Relaxed crystal structures

KScTe2 (Fd-3m), relaxed in r2SCAN+rVV10:
{"group": "Fd-3m", "origin": 2, "cell": {"a": 12.659}, "sites": [["K", "16c", 0, 0, 0], ["Sc", "16d", 0.5, 0.5, 0.5], ["Te", "32e", 0.2648, 0.2648, 0.2648]]}

K3NaHf2Te6 (C2/m), relaxed in r2SCAN+rVV10:
{"group": "C2/m", "cell": {"a": 7.533, "b": 13.051, "c": 8.407, "beta": 107.33}, "sites": [["Hf", "4g", 0, 0.1688, 0], ["Na", "2b", 0, 0.5, 0], ["K", "2c", 0, 0, 0.5], ["K", "4h", 0, 0.3451, 0.5], ["Te", "4i", 0.2066, 0, 0.1983], ["Te", "8j", 0.2493, 0.3195, 0.2049]]}
